Relaxed structures from a DFT study of the aqueous cleavage of the Si-O bond of SiF3-OSi(OH)3 (a cluster model of SiO2) by HF with acetic acid; 3 further explicit waters, its parts already together

They can include metastable forms and fragments. Learned potentials proposed many of the starting structures.

The reactants' complex (2 C, 4 F, 14 H, 9 O and 2 Si atoms, singlet), relaxed in B3LYP-D4 in a continuum of water:
31
pbc="F F F"
O 0.415 -0.478 -1.38
Si 0.153 1.124 -1.548
O 1.366 2.012 -0.931
O -0.121 1.526 -3.097
O -1.25 1.472 -0.782
Si -2.415 1.848 0.206
F -3.083 3.227 -0.204
F -3.579 0.773 0.187
F -1.937 2.02 1.704
F 1.446 2.032 1.674
C -3.158 -2.625 1.114
C -1.957 -1.822 0.721
O -1.53 -2.065 -0.505
O -1.422 -0.994 1.458
O 2.622 -1.2 -0.121
O 1.138 -0.289 1.95
O 3.995 0.905 -1.093
H 1.261 -0.805 -0.954
H 1.427 2.099 0.059
H 0.506 1.26 -3.786
H 1.29 0.955 1.83
H -2.961 -3.695 0.948
H -4.003 -2.342 0.465
H -3.417 -2.443 2.163
H -0.771 -1.464 -0.769
H 3.024 -2.073 -0.248
H 3.279 -0.522 -0.433
H 0.211 -0.533 1.694
H 1.727 -0.711 1.273
H 3.169 1.431 -1.119
H 4.575 1.378 -0.476

The products' complex (2 C, 4 F, 14 H, 9 O and 2 Si atoms, singlet), relaxed in B3LYP-D4 in a continuum of water:
31
pbc="F F F"
O 1.828 1.457 -1.992
Si 1.732 2.058 -0.49
O 2.47 1.094 0.637
O 2.444 3.52 -0.609
O 0.195 2.172 0.06
Si 0.142 -2.044 -1.73
F -1.565 -2.103 -1.403
F 1.79 -2.037 -2.024
F -0.058 -3.322 -2.72
F 0.402 -2.376 -0.154
C -0.603 -1.862 2.948
C 0.031 -0.721 2.224
O 1.335 -0.655 2.305
O -0.63 0.134 1.613
O -2.669 -0.301 0.099
O 0.023 -0.489 -2.29
O -1.948 1.485 -1.536
H 1.224 0.693 -2.19
H 3.373 0.78 0.473
H 2.577 4.046 0.193
H -1.974 -0.171 0.827
H 0.068 -2.73 2.984
H -0.802 -1.533 3.982
H -1.56 -2.12 2.477
H -2.545 2.171 -1.872
H -2.497 0.486 -0.559
H -0.092 1.472 0.702
H -0.831 -0.022 -2.223
H -2.361 -1.102 -0.412
H 1.717 0.077 1.735
H -1.216 1.942 -1.058

An intermediate (2 C, 4 F, 14 H, 9 O and 2 Si atoms, singlet), relaxed in B3LYP-D4 in a continuum of water:
31
pbc="F F F"
O 0.569 0.091 -1.281
Si 0.188 1.676 -1.487
O 1.255 2.629 -0.712
O 0.275 2.162 -3.046
O -1.349 1.811 -0.993
Si -2.422 1.791 0.248
F -3.736 1.592 -0.774
F -2.783 0.386 0.997
F -3.049 3.195 0.793
F -1.156 2 1.428
C -2.072 -3.529 0.56
C -1.102 -2.396 0.422
O -1.118 -1.816 -0.755
O -0.364 -2.037 1.345
O 3.136 -0.686 -0.959
O 0.543 0.219 2.148
O 2.688 1.069 1.062
H 1.513 -0.208 -1.247
H 1.797 2.219 -0.001
H -0.423 1.885 -3.658
H -0.136 0.915 1.909
H -3.09 -3.107 0.594
H -1.881 -4.091 1.482
H -2.017 -4.189 -0.318
H -0.445 -1.069 -0.852
H 3.265 -1.628 -0.764
H 3.777 -0.475 -1.658
H 0.239 -0.659 1.727
H 1.44 0.515 1.738
H 3.039 0.411 0.412
H 3.421 1.324 1.643

An intermediate (2 C, 4 F, 14 H, 9 O and 2 Si atoms, singlet), relaxed in B3LYP-D4 in a continuum of water:
31
pbc="F F F"
O 0.335 0.705 -2.203
Si 1.004 1.448 -0.879
O 2.545 0.943 -0.629
O 1.084 3.034 -1.266
O 0.019 1.038 0.303
Si -0.468 1.336 1.914
F -0.814 1.463 3.557
F 0.356 2.8 1.973
F -1.935 2.055 1.464
F -1.222 -0.228 1.935
C 1.255 -3.127 -0.975
C 0.878 -2.209 0.141
O 1.696 -1.585 0.818
O -0.431 -2.086 0.321
O 1.151 0.438 2.465
O -1.745 -0.749 -1.747
O -3.293 0.792 -0.523
H -0.666 -1.394 1.007
H 2.651 0.076 -0.201
H -0.932 -0.195 -2.01
H 1.163 0.17 3.399
H 0.622 -4.025 -0.969
H 2.316 -3.391 -0.912
H 1.07 -2.593 -1.923
H 1.518 3.642 -0.649
H -2.81 1.284 0.18
H -3.659 1.469 -1.115
H -1.41 -1.4 -1.086
H 1.366 -0.371 1.917
H -2.404 -0.096 -1.235
H 0.761 0.754 -3.072

An intermediate (2 C, 4 F, 14 H, 9 O and 2 Si atoms, singlet), relaxed in B3LYP-D4 in a continuum of water:
31
pbc="F F F"
O -1.497 -2.342 1.573
Si -0.31 -1.24 1.463
O 0.184 -0.816 2.934
O 0.86 -1.86 0.5
O -0.839 0.079 0.575
Si -0.707 2.031 0.663
F -2.356 2.047 0.453
F -0.453 1.959 -1.013
F -0.559 3.684 0.691
F -0.807 1.893 2.312
C -1.396 -1.781 -3.831
C -1.223 -0.81 -2.709
O -1.753 -0.946 -1.602
O -0.439 0.213 -2.992
O 1.107 1.82 0.801
O 2.247 0.168 -0.836
O 2.065 1.151 3.18
H -2.241 -2.198 2.178
H 0.88 -0.13 3.081
H 1.341 -2.658 0.77
H -0.393 0.848 -2.231
H -2.116 -2.561 -3.556
H -1.727 -1.249 -4.735
H -0.418 -2.237 -4.057
H -1.252 -0.219 -0.308
H 1.506 1.659 1.703
H 1.584 1.23 0.12
H 1.918 0.268 -1.743
H 1.846 -0.667 -0.508
H 1.949 1.779 3.913
H 2.997 0.881 3.209
